Relaxed structures: Zn0.625Cd0.375Te/Zn0.75Cd0.25Te on Zn0.75Cd0.25Te(001)

Each layer is strained to the substrate's lattice, and an alloy is one quasirandom cell.

Bulk Zn0.625Cd0.375Te, strained in its (001) plane (Zn0.625Cd0.375Te), relaxed in r2SCAN+rVV10:
{"group": "Pm", "cell": {"a": 8.764, "b": 8.764, "c": 12.634, "beta": 90.0}, "sites": [["Cd", "1a", 0.4928, 0, 0.5582], ["Cd", "1b", 0.0066, 0.5, 0.5576], ["Cd", "1b", 0.4921, 0.5, 0.5579], ["Cd", "1b", 0.4978, 0.5, 0.0669], ["Cd", "2c", 0.7544, 0.2448, 0.8178], ["Te", "1a", 0.2367, 0, 0.6932], ["Te", "1a", 0.2498, 0, 0.1873], ["Te", "1a", 0.7503, 0, 0.1835], ["Te", "1a", 0.7618, 0, 0.6768], ["Te", "1b", 0.2383, 0.5, 0.1962], ["Te", "1b", 0.2491, 0.5, 0.7036], ["Te", "1b", 0.7493, 0.5, 0.687], ["Te", "1b", 0.7629, 0.5, 0.1925], ["Te", "2c", 0.0021, 0.2378, 0.4298], ["Te", "2c", 0.0107, 0.2499, 0.9495], ["Te", "2c", 0.4888, 0.2373, 0.9401], ["Te", "2c", 0.4993, 0.2499, 0.42], ["Zn", "1a", 0.0033, 0, 0.0672], ["Zn", "1a", 0.0057, 0, 0.5576], ["Zn", "1a", 0.4966, 0, 0.0671], ["Zn", "1b", 0.0039, 0.5, 0.0673], ["Zn", "2c", 0.245, 0.2454, 0.8176], ["Zn", "2c", 0.2462, 0.2458, 0.3079], ["Zn", "2c", 0.755, 0.2458, 0.3074]]}

Bulk Zn0.75Cd0.25Te, strained in its (001) plane (4 Cd, 16 Te and 12 Zn atoms), relaxed in r2SCAN+rVV10:
32
Lattice="8.7639 0 0 0 8.7639 0 0 0 12.3864" pbc="T T T"
Zn 0.02 4.405 0.806
Cd 4.372 4.405 0.796
Zn 0.015 8.744 0.808
Zn 4.363 8.739 0.798
Te 6.585 -0.001 2.292
Te 2.178 8.75 2.322
Te 2.087 4.387 2.41
Te 6.685 4.38 2.382
Zn 2.133 2.165 3.849
Zn 6.636 2.167 3.839
Zn 2.139 6.591 3.841
Zn 6.641 6.594 3.83
Te 4.384 2.191 5.231
Te 4.384 6.572 5.205
Te 0.002 2.181 5.443
Te 0.018 6.584 5.413
Zn 0.024 4.4 6.942
Zn 0.022 8.748 6.933
Cd 4.352 8.749 6.947
Cd 4.355 4.396 6.951
Te 6.671 4.488 8.516
Te 6.678 8.666 8.49
Te 2.075 0 8.583
Te 2.09 4.381 8.61
Zn 2.125 2.175 10.093
Cd 6.616 2.182 10.091
Zn 2.139 6.588 10.097
Zn 6.629 6.593 10.103
Te 4.384 6.67 11.525
Te 4.275 2.091 11.613
Te 0.003 6.574 11.67
Te 0.089 2.194 11.756

A superlattice of the two layers (12 Cd, 48 Te and 36 Zn atoms), relaxed in r2SCAN:
96
Lattice="8.7639 0 0 0 8.7639 0 0 0 37.5312" pbc="T T T"
Zn 4.393 0.005 0.774
Zn 8.756 0.004 0.776
Cd 4.395 4.375 0.79
Zn 8.753 4.375 0.756
Te 2.193 0.002 2.257
Te 6.575 0.003 2.299
Te 2.075 4.379 2.368
Te 6.692 4.378 2.412
Zn 2.157 2.156 3.815
Zn 2.157 6.608 3.811
Zn 6.614 2.155 3.865
Zn 6.614 6.609 3.86
Te 4.36 2.19 5.274
Te 4.36 6.574 5.27
Te 0.032 2.084 5.396
Te 0.032 6.68 5.393
Zn 0.054 0 7.028
Cd 4.309 -0.001 7.038
Cd 0.063 4.383 7.027
Cd 4.302 4.383 7.032
Te 6.676 0.001 8.544
Te 6.565 4.383 8.67
Te 2.071 0 8.762
Te 2.181 4.383 8.89
Cd 6.615 2.147 10.344
Zn 2.145 2.152 10.346
Zn 2.145 6.613 10.346
Cd 6.615 6.618 10.344
Te 4.283 2.074 11.901
Te 4.283 6.691 11.901
Te 0.097 2.199 12.031
Te 0.097 6.567 12.031
Zn 0.037 0.001 13.522
Zn 4.341 0 13.534
Cd 4.358 4.383 13.501
Zn 0.049 4.384 13.559
Te 6.585 0.001 14.992
Te 2.177 0 15.08
Te 6.665 4.383 15.111
Te 2.119 4.383 15.196
Zn 2.164 2.154 16.634
Zn 6.61 2.153 16.57
Zn 2.164 6.611 16.634
Zn 6.609 6.613 16.567
Te 4.405 2.089 18.051
Te 8.749 2.177 18.147
Te 4.404 6.677 18.056
Te 8.749 6.589 18.152
Zn 4.398 0.003 19.684
Zn 8.758 0.004 19.665
Cd 4.399 4.38 19.666
Zn 8.756 4.383 19.651
Te 2.179 0.01 21.17
Te 6.597 0.005 21.204
Te 2.08 4.37 21.247
Te 6.694 4.377 21.283
Zn 2.135 2.17 22.735
Zn 2.141 6.591 22.691
Zn 6.644 6.594 22.74
Zn 6.641 2.17 22.758
Te 4.38 2.19 24.142
Te 4.371 6.572 24.101
Te 0.036 6.585 24.312
Te 0.014 2.181 24.356
Zn 0.03 4.404 25.861
Cd 4.35 4.399 25.871
Zn 0.029 8.745 25.857
Cd 4.347 8.745 25.871
Te 6.674 4.485 27.441
Te 6.681 8.666 27.423
Te 2.075 -0.001 27.527
Te 2.09 4.379 27.545
Cd 6.621 2.185 29.044
Zn 2.136 6.582 29.047
Zn 6.635 6.588 29.045
Zn 2.12 2.178 29.05
Te 4.386 6.663 30.475
Te 4.275 2.094 30.573
Te 0.004 6.563 30.64
Te 0.09 2.203 30.736
Zn 4.358 8.733 32.144
Zn 0.025 4.409 32.212
Cd 4.369 4.408 32.157
Zn 0.018 8.739 32.171
Te 6.575 8.754 33.645
Te 2.185 8.736 33.695
Te 2.112 4.397 33.825
Te 6.661 4.386 33.778
Zn 2.164 2.147 35.24
Zn 6.603 2.148 35.212
Zn 6.604 6.611 35.23
Zn 2.165 6.607 35.281
Te 4.393 2.095 36.681
Te 4.399 6.666 36.703
Te 8.754 2.171 36.778
Te 8.75 6.589 36.799
